Relaxed structures from a DFT study of these cases:
- bis(ethylcyclopentadienyl)ruthenium adsorbed on a full inhibitor layer of 1,2,4-triazole (bound by triazole + OH* → C2H2N3* + H2O; 3.4 per nm²) on amorphous SiO2 with 4.1 OH per nm²
- the reaction [C2H2N3]* + Ru(EtCp)2 → EtCp* + [C2H2N3]Ru(EtCp) (Ru(EtCp)2 = bis(ethylcyclopentadienyl)ruthenium) at a full inhibitor layer of 1,2,4-triazole (bound by triazole + OH* → C2H2N3* + H2O; 3.4 per nm²) on amorphous SiO2 with 4.1 OH per nm²
- the reaction O-H* + Ru(EtCp)2 → O-Ru(EtCp)* + EtCpH (Ru(EtCp)2 = bis(ethylcyclopentadienyl)ruthenium) at a full inhibitor layer of 1,2,4-triazole (bound by triazole + OH* → C2H2N3* + H2O; 3.4 per nm²) on amorphous SiO2 with 4.1 OH per nm²
- bis(ethylcyclopentadienyl)ruthenium adsorbed on a full inhibitor layer of 1,2,4-triazole (bound by triazole + OH* → C2H2N3* + H2O; 3.4 per nm²), less one molecule per cell, on amorphous SiO2 with 4.1 OH per nm²
- the reaction O-H* + Ru(EtCp)2 → O-Ru(EtCp)* + EtCpH (Ru(EtCp)2 = bis(ethylcyclopentadienyl)ruthenium) at a full inhibitor layer of 1,2,4-triazole (bound by triazole + OH* → C2H2N3* + H2O; 3.4 per nm²), less one molecule per cell, on amorphous SiO2 with 4.1 OH per nm²
- the reaction [C2H2N3]* + Ru(EtCp)2 → EtCp* + [C2H2N3]Ru(EtCp) (Ru(EtCp)2 = bis(ethylcyclopentadienyl)ruthenium) at a full inhibitor layer of 1,2,4-triazole (bound by triazole + OH* → C2H2N3* + H2O; 3.4 per nm²), less one molecule per cell, on amorphous SiO2 with 4.1 OH per nm²

They can include metastable forms and reference structures, such as a clean host or a free molecule. Learned potentials proposed many of the starting structures, and made any amorphous part.

A slab (C13H23N9O56Si29), relaxed in r2SCAN+rVV10 with the first 34 atoms held:
130
Lattice="12.0481 0 0 -0.1842 12.0409 0 0 0 30" pbc="T T F"
H 6.495 8.504 6
H 1.397 2.37 6.221
H 5.891 4.253 6.189
H 11.44 11.547 6.235
O 0.269 11.591 6.618
O 0.771 2.226 6.933
O 8.161 3.645 7.092
H 10.633 4.226 7.212
Si 6.606 3.958 7.436
Si 6.571 8.685 7.449
Si 0.771 0.764 7.654
O 7.192 10.182 7.744
H 2.94 4.14 7.884
Si 9.444 3.98 8.027
O 5.941 2.668 8.148
O 7.549 7.546 8.092
O 5.076 8.57 8.086
O 2.237 0.405 8.21
O 6.488 5.182 8.481
O 9.145 0.083 8.704
O 11.695 0.874 8.784
O 9.067 5.368 8.81
O 3.884 10.753 8.875
O 9.703 2.679 8.951
Si 7.654 6.183 8.968
Si 7.948 10.878 9.001
Si 3.326 0.06 9.346
Si 10.2 1.178 9.301
Si 4.285 9.267 9.312
O 8.806 9.659 9.647
O 2.968 8.441 9.835
O 6.863 11.426 10.101
O 5.329 9.28 10.562
O 2.308 11.819 10.685
Si 3.013 4.293 9.332
O 2.98 5.883 9.513
O 4.477 1.162 9.665
Si 5.366 2.515 9.664
O 4.387 3.747 9.991
O 1.803 3.54 10.11
O 7.284 6.464 10.51
Si 2.823 7.036 10.605
O 6.56 2.625 10.782
O 10.339 1.084 10.9
Si 9.207 9.449 11.207
O 1.384 6.818 11.33
O 10.706 9.947 11.445
Si 1.327 3.311 11.644
O 11.751 3.274 11.561
O 4.109 7.061 11.61
O 9.002 7.94 11.715
Si 7.126 11.468 11.717
Si 10.509 2.317 11.932
O 9.078 3.144 11.867
Si 4.967 8.414 11.93
Si 7.604 2.423 12.002
Si 7.649 7.077 11.956
Si 1.977 0.291 12.12
O 7.957 0.854 12.06
O 8.189 10.338 12.092
O 1.96 1.921 12.213
O 0.295 11.805 12.267
O 6.406 7.98 12.521
O 1.792 4.582 12.562
Si 11.444 10.567 12.743
Si 1.21 6.098 12.792
O 5.929 11.304 12.81
O 4.029 9.296 12.908
O 7.938 5.926 13.021
O 2.707 11.62 13.244
O 0.3 9.348 13.288
O 10.818 1.766 13.406
O 7.051 2.784 13.487
O 11.8 5.959 13.49
H 9.306 3.945 13.566
O 10.333 11.21 13.743
O 1.968 7.181 13.75
Si 3.316 10.306 13.962
Si 10.289 0.62 14.425
Si 1.146 8.469 14.362
Si 5.882 11.379 14.448
O 9.195 4.223 14.485
Si 8.534 5.715 14.524
H 0.872 3.691 14.585
O 8.833 1.164 14.841
O 9.717 6.807 14.803
Si 7.44 1.959 14.851
H 3.028 2.511 14.907
O 2.284 9.484 14.899
O 6.291 0.822 14.98
Si 11.289 6.452 15.002
O 4.46 10.853 14.955
H 3.295 4.236 15.217
N 6.955 10.243 15.255
O 0.065 7.829 15.372
C 2.77 3.343 15.566
C 1.266 3.563 15.596
H 5.601 8.618 15.624
N 8.269 10.455 15.581
O 7.415 5.825 15.661
C 6.591 9.03 15.737
N 0.245 11.974 15.765
N 11.267 0.582 15.86
H 0.789 2.649 15.966
H 7.453 6.676 16.16
C 8.605 9.36 16.221
N 7.302 2.89 16.308
H 10.696 4.468 16.274
N 7.598 8.45 16.349
H 5.232 3.412 16.422
C 11.475 5.225 16.408
C 0.816 4.687 16.466
H 3.127 3.102 16.569
H 9.601 9.206 16.607
C 6.203 3.432 16.891
C 0.933 0.09 16.974
C 11.142 1.081 17.116
N 8.375 3.094 17.146
H 1.712 11.723 17.239
H 10.274 1.652 17.42
C 1.45 5.277 17.514
C 11.357 6.079 17.627
N 0.152 0.787 17.841
H 2.475 5.103 17.815
H 10.464 6.618 17.911
N 6.493 3.968 18.051
C 7.829 3.737 18.157
C 0.523 6.13 18.224
H 8.419 4.047 19.006
H 0.772 6.713 19.1

A molecule (C9H11N3Ru), relaxed in r2SCAN+rVV10:
24
C9H11N3Ru
C -1.913 -3.116 -0.18
N -3.115 -2.811 0.331
C -3.126 -1.471 0.305
N -2.005 -0.961 -0.198
N -1.212 -2.036 -0.515
H -1.543 -4.12 -0.315
H -3.947 -0.859 0.644
Ru -0.18 -0.283 -0.886
C 0.483 1.731 -0.803
C 1.364 0.869 -0.06
C 1.684 0.945 1.396
C 0.54 1.464 2.258
C 1.926 -0.079 -0.991
C 1.365 0.165 -2.273
C 0.463 1.28 -2.154
H -0.105 2.539 -0.398
H 1.986 -0.051 1.733
H 2.564 1.589 1.521
H -0.352 0.849 2.124
H 0.282 2.493 2.001
H 0.815 1.447 3.313
H 2.616 -0.869 -0.737
H 1.55 -0.404 -3.17
H -0.142 1.688 -2.949
